Relaxed surfaces of Sc4TeSe3 (Pmmm)

Miller indices refer to the conventional cell with roughly a = 3.9 Å, b = 5.6 Å, c = 7.9 Å. A slab's termination, or an adsorbate's site, needn't be the most stable one. Unless it was free, the lattice is the bulk crystal's, which may come from another functional.

A (102) slab with N added as an adsorbate (1 N, 12 Sc, 9 Se and 3 Te atoms), relaxed in RPBE with the first 15 atoms held:
25
Lattice="5.6694 0 0 0 11.2841 0 0 0 20.8616" pbc="T T F"
Te 2.835 5.628 5.84
Se 0 2.739 6.213
Se 2.835 11.217 6.232
Se 0 8.461 6.274
Sc 2.835 2.659 6.46
Sc 0 5.572 6.59
Sc 2.835 8.524 6.628
Sc 0 11.255 6.658
Se 0 5.624 9.144
Sc 0 2.8 9.181
Te 2.835 2.8 9.181
Sc 0 8.442 9.181
Se 2.835 8.442 9.181
Sc 2.835 11.143 9.194
Se 0 11.26 9.218
Sc 2.852 5.744 8.92
Sc 2.765 8.422 11.737
Se 2.842 5.688 11.774
Sc 5.653 11.231 11.764
Se 5.559 2.728 11.914
Se 5.62 8.438 12.046
Sc 5.617 5.635 12.297
Te 2.81 0.015 12.392
Sc 1.883 3.712 13.421
N 0.637 4.962 13.943

A (102) slab (12 Sc, 9 Se and 3 Te atoms), relaxed in RPBE with the first 15 atoms held:
24
Lattice="5.6694 0 0 0 11.2841 0 0 0 20.8616" pbc="T T F"
Te 2.835 5.628 5.84
Se 0 2.739 6.213
Se 2.835 11.217 6.232
Se 0 8.461 6.274
Sc 2.835 2.659 6.46
Sc 0 5.572 6.59
Sc 2.835 8.524 6.628
Sc 0 11.255 6.658
Se 0 5.624 9.144
Sc 0 2.8 9.181
Te 2.835 2.8 9.181
Sc 0 8.442 9.181
Se 2.835 8.442 9.181
Sc 2.835 11.143 9.194
Se 0 11.26 9.218
Sc 2.838 5.74 9.178
Sc 0.011 5.628 11.705
Sc 2.844 8.355 11.732
Sc 0.002 0.049 11.773
Sc 2.841 2.934 11.9
Se 0.006 2.865 12.143
Se 2.846 5.665 12.137
Se 0.01 8.426 12.083
Te 2.837 11.252 12.519

A (010) slab (12 Sc, 9 Se and 3 Te atoms), relaxed in r2SCAN with the first 8 atoms held:
24
Lattice="3.9345 0 0 0 7.8929 0 0 0 28.8761" pbc="T T F"
Sc 0 0 13.04
Se 1.967 1.986 13.04
Sc 0 3.946 13.04
Se 1.967 5.907 13.04
Te 0 0 15.836
Sc 1.967 2.186 15.836
Se 0 3.946 15.836
Sc 1.967 5.707 15.836
Se 1.967 1.987 7.262
Se 1.967 5.906 7.262
Sc 0 0 7.529
Sc 0 3.946 7.749
Sc 1.967 2.183 10.092
Sc 1.967 5.71 10.092
Te 0 0 10.253
Se 0 3.946 10.36
Se 1.967 1.97 18.5
Se 1.967 5.922 18.5
Sc 0 3.946 18.633
Sc 0 0 18.909
Sc 1.967 2.034 21.08
Sc 1.967 5.859 21.08
Se 0 3.946 21.44
Te 0 0 21.918

A (102) slab (16 Sc, 12 Se and 4 Te atoms), relaxed in r2SCAN with the first 16 atoms held:
32
Lattice="5.5904 0 0 0 11.1454 0 0 0 23.5597" pbc="T T F"
Sc 2.795 11.02 10.236
Se 0 0.017 10.378
Sc 0 2.812 10.387
Te 2.795 2.812 10.387
Se 0 5.607 10.396
Sc 0 8.384 10.387
Se 2.795 8.384 10.387
Sc 2.795 5.749 10.537
Sc 2.795 8.242 13.023
Sc 0 0.034 13.173
Te 2.795 0.034 13.173
Se 0 2.829 13.182
Sc 0 5.607 13.173
Se 2.795 5.607 13.173
Se 0 8.384 13.164
Sc 2.795 2.971 13.323
Te 2.795 5.611 7.138
Se 2.795 0.001 7.39
Se 0 2.784 7.506
Se 0 8.392 7.554
Sc 2.795 2.653 7.655
Sc 0 0.032 7.816
Sc 0 5.573 7.838
Sc 2.795 8.52 7.835
Sc 0 2.814 15.744
Sc 2.795 5.471 15.724
Sc 0 8.418 15.722
Sc 2.795 0.193 15.905
Se 0 5.599 16.005
Se 0 0.062 16.054
Se 2.795 2.845 16.17
Te 2.795 8.38 16.422

A (001) slab (16 Sc, 12 Se and 4 Te atoms), relaxed in r2SCAN:
32
Lattice="5.5904 0 0 0 7.869 0 0 0 30.6858" pbc="T T F"
Te 2.795 0 7.171
Sc 0 0 8.033
Se 0 2.091 9.491
Se 0 5.778 9.491
Sc 2.795 1.685 9.609
Sc 2.795 6.184 9.609
Se 2.795 3.934 11.182
Sc 0 0 11.366
Se 2.795 0 11.547
Sc 0 3.934 11.474
Sc 2.795 2.059 13.138
Sc 2.795 5.81 13.138
Se 0 1.995 13.372
Se 0 5.874 13.372
Sc 0 0 15.238
Te 2.795 0 15.313
Sc 0 3.934 15.448
Te 2.795 3.934 15.373
Se 0 1.94 17.314
Se 0 5.929 17.314
Sc 2.795 1.875 17.548
Sc 2.795 5.994 17.548
Se 2.795 3.934 19.139
Sc 0 0 19.212
Sc 0 3.934 19.32
Se 2.795 0 19.504
Sc 2.795 2.25 21.076
Sc 2.795 5.619 21.076
Se 0 1.844 21.194
Se 0 6.025 21.194
Sc 0 3.934 22.653
Te 2.795 3.934 23.515
